Relaxed surfaces of Rh2PdGa4 (P4/mmm)

Miller indices refer to the conventional cell with roughly a = 4.3 Å, c = 5.9 Å. A slab's termination, or an adsorbate's site, needn't be the most stable one. Unless it was free, the lattice is the bulk crystal's, which may come from another functional.

A (100) slab (16 Ga, 4 Pd and 8 Rh atoms), relaxed in r2SCAN+rVV10 with the first 14 atoms held:
28
Lattice="4.2629 0 0 0 5.7674 0 0 0 29.2602" pbc="T T F"
Rh 0 0 11.433
Ga 2.131 1.527 11.433
Rh 0 2.884 11.433
Ga 2.131 4.24 11.433
Pd 2.131 0 13.564
Ga 0 1.527 13.564
Ga 0 4.24 13.564
Rh 0 0 15.696
Ga 2.131 1.527 15.696
Rh 0 2.884 15.696
Ga 2.131 4.24 15.696
Pd 2.131 0 17.827
Ga 0 1.527 17.827
Ga 0 4.24 17.827
Ga 2.131 1.445 6.953
Ga 2.131 4.322 6.953
Rh 0 2.884 7.215
Rh 0 0 7.369
Ga 0 1.544 9.282
Ga 0 4.224 9.282
Pd 2.131 0 9.381
Rh 0 0 19.833
Ga 2.131 1.522 19.985
Rh 0 2.884 20.006
Ga 2.131 4.245 19.985
Pd 2.131 0 21.988
Ga 0 1.461 22.205
Ga 0 4.306 22.205

A (100) slab (32 Ga, 8 Pd and 16 Rh atoms), relaxed in r2SCAN+rVV10:
56
Lattice="4.2629 0 0 0 11.5347 0 0 0 31.3916" pbc="T T F"
Ga 0 4.329 7.17
Ga 0 7.206 7.17
Pd 2.131 5.767 7.418
Ga 2.131 1.392 9.002
Ga 2.131 10.143 9.002
Rh 0 2.858 9.231
Rh 0 8.676 9.231
Ga 2.131 4.18 9.366
Ga 2.131 7.355 9.366
Rh 0 0 9.483
Rh 0 5.767 9.486
Ga 0 1.522 11.402
Ga 0 4.181 11.399
Ga 0 7.354 11.399
Ga 0 10.012 11.402
Pd 2.131 0 11.54
Pd 2.131 5.767 11.519
Rh 0 2.875 13.515
Rh 0 8.66 13.515
Rh 0 0 13.62
Ga 2.131 1.523 13.622
Ga 2.131 4.218 13.574
Rh 0 5.767 13.572
Ga 2.131 7.316 13.574
Ga 2.131 10.012 13.622
Pd 2.131 0 15.734
Ga 0 1.551 15.711
Ga 0 4.216 15.681
Pd 2.131 5.767 15.657
Ga 0 7.318 15.681
Ga 0 9.984 15.711
Rh 0 0 17.819
Ga 2.131 1.549 17.817
Ga 2.131 4.245 17.769
Rh 0 5.767 17.772
Ga 2.131 7.29 17.769
Ga 2.131 9.986 17.817
Rh 0 2.893 17.876
Rh 0 8.642 17.876
Pd 2.131 0 19.873
Pd 2.131 5.767 19.852
Ga 0 1.586 19.993
Ga 0 4.245 19.99
Ga 0 7.29 19.99
Ga 0 9.948 19.993
Rh 0 0 21.906
Rh 0 5.767 21.909
Ga 2.131 1.587 22.025
Ga 2.131 9.947 22.025
Rh 0 2.909 22.161
Rh 0 8.626 22.161
Ga 2.131 4.376 22.39
Ga 2.131 7.159 22.39
Pd 2.131 0 23.974
Ga 0 1.438 24.222
Ga 0 10.097 24.222

A (112) slab (20 Ga, 5 Pd and 10 Rh atoms), relaxed in r2SCAN+rVV10:
35
Lattice="6.0287 0 0 0 8.3431 0 0 0 22.7979" pbc="T T F"
Ga 1.488 1.782 7.071
Ga 4.541 1.782 7.071
Ga 1.562 5.991 7.134
Ga 4.467 5.991 7.134
Pd 3.014 3.844 7.195
Rh 3.014 8.095 7.324
Rh 0 3.91 7.393
Ga 1.512 7.952 9.212
Ga 4.517 7.952 9.212
Pd 0 1.713 9.337
Ga 1.547 3.895 9.329
Ga 4.482 3.895 9.329
Rh 0 5.965 9.343
Rh 3.014 1.757 9.479
Ga 1.495 5.82 11.31
Ga 4.534 5.82 11.31
Rh 3.014 3.802 11.399
Rh 0 7.974 11.399
Pd 3.014 7.974 11.399
Ga 1.495 1.784 11.487
Ga 4.534 1.784 11.487
Rh 3.014 5.847 13.319
Rh 0 1.639 13.455
Ga 1.547 3.709 13.469
Ga 4.482 3.709 13.469
Pd 0 5.891 13.461
Ga 1.512 7.996 13.586
Ga 4.517 7.996 13.586
Rh 0 3.694 15.405
Rh 3.014 7.852 15.474
Pd 3.014 3.76 15.603
Ga 1.562 1.613 15.664
Ga 4.467 1.613 15.664
Ga 1.488 5.822 15.727
Ga 4.541 5.822 15.727

A (101) slab (32 Ga, 8 Pd and 16 Rh atoms), relaxed in r2SCAN+rVV10:
56
Lattice="4.2629 0 0 0 14.3436 0 0 0 28.0524" pbc="T T F"
Rh 0 14.205 7.531
Ga 2.131 1.124 7.804
Ga 0 4.646 7.929
Ga 0 11.78 7.872
Ga 2.131 8.233 8.29
Rh 0 2.33 8.879
Pd 2.131 5.739 8.882
Rh 0 9.496 8.92
Pd 2.131 12.941 8.92
Ga 0 7.052 9.614
Ga 2.131 3.293 9.67
Ga 2.131 10.546 9.686
Ga 0 14.279 9.861
Rh 0 4.619 10.698
Rh 0 11.815 10.703
Ga 0 2.158 11.367
Ga 2.131 5.858 11.436
Ga 0 9.275 11.364
Ga 2.131 13.011 11.523
Rh 0 6.956 12.304
Pd 2.131 10.52 12.329
Rh 0 14.182 12.32
Pd 2.131 3.351 12.35
Ga 2.131 0.874 13.133
Ga 2.131 8.027 13.078
Ga 0 4.599 13.244
Ga 0 11.785 13.23
Rh 0 2.122 14.049
Rh 0 9.258 14.003
Ga 0 6.781 14.809
Ga 0 13.939 14.822
Ga 2.131 10.506 14.92
Ga 2.131 3.353 14.975
Pd 2.131 0.86 15.724
Rh 0 4.424 15.749
Pd 2.131 8.029 15.702
Rh 0 11.542 15.732
Ga 2.131 12.712 16.529
Ga 2.131 5.522 16.616
Ga 0 2.105 16.688
Ga 0 9.222 16.686
Rh 0 13.909 17.349
Rh 0 6.761 17.355
Ga 0 11.444 18.192
Ga 2.131 0.834 18.367
Ga 0 4.328 18.438
Ga 2.131 8.087 18.383
Rh 0 1.884 19.132
Pd 2.131 12.783 19.133
Pd 2.131 5.641 19.17
Rh 0 9.05 19.173
Ga 2.131 3.147 19.762
Ga 0 6.734 20.123
Ga 2.131 10.256 20.249
Ga 0 13.943 20.181
Rh 0 11.518 20.521

A (201) slab (24 Ga, 6 Pd and 12 Rh atoms), relaxed in r2SCAN+rVV10 with the first 16 atoms held:
42
Lattice="4.2629 0 0 0 12.2972 0 0 0 26.3357" pbc="T T F"
Ga 0 6.103 11.169
Ga 2.131 12.252 11.169
Rh 0 1.227 11.639
Ga 2.131 2.5 12.109
Ga 0 8.648 12.109
Rh 0 3.932 12.639
Pd 2.131 10.081 12.639
Ga 2.131 5.364 13.168
Ga 0 11.513 13.168
Rh 0 6.637 13.638
Ga 0 1.761 14.109
Ga 2.131 7.909 14.109
Pd 2.131 3.193 14.638
Rh 0 9.342 14.638
Ga 0 4.625 15.167
Ga 2.131 10.774 15.167
Ga 2.131 1.474 7.569
Rh 0 2.76 7.794
Ga 2.131 4.23 7.941
Ga 0 10.123 8.095
Rh 0 5.4 8.839
Pd 2.131 11.452 8.75
Ga 2.131 6.827 8.864
Ga 0 0.607 9.047
Rh 0 8.122 9.623
Ga 0 3.235 10.128
Ga 2.131 9.294 10.143
Pd 2.131 4.657 10.715
Rh 0 10.815 10.724
Rh 0 11.98 15.706
Ga 2.131 1.015 16.118
Ga 0 7.14 16.058
Rh 0 2.436 16.484
Pd 2.131 8.703 16.614
Ga 2.131 3.947 17.149
Ga 0 10.073 17.38
Rh 0 5.083 17.642
Ga 0 0.402 18.237
Rh 0 7.814 18.278
Ga 2.131 6.524 18.362
Pd 2.131 1.824 18.497
Ga 0 3.096 19.182
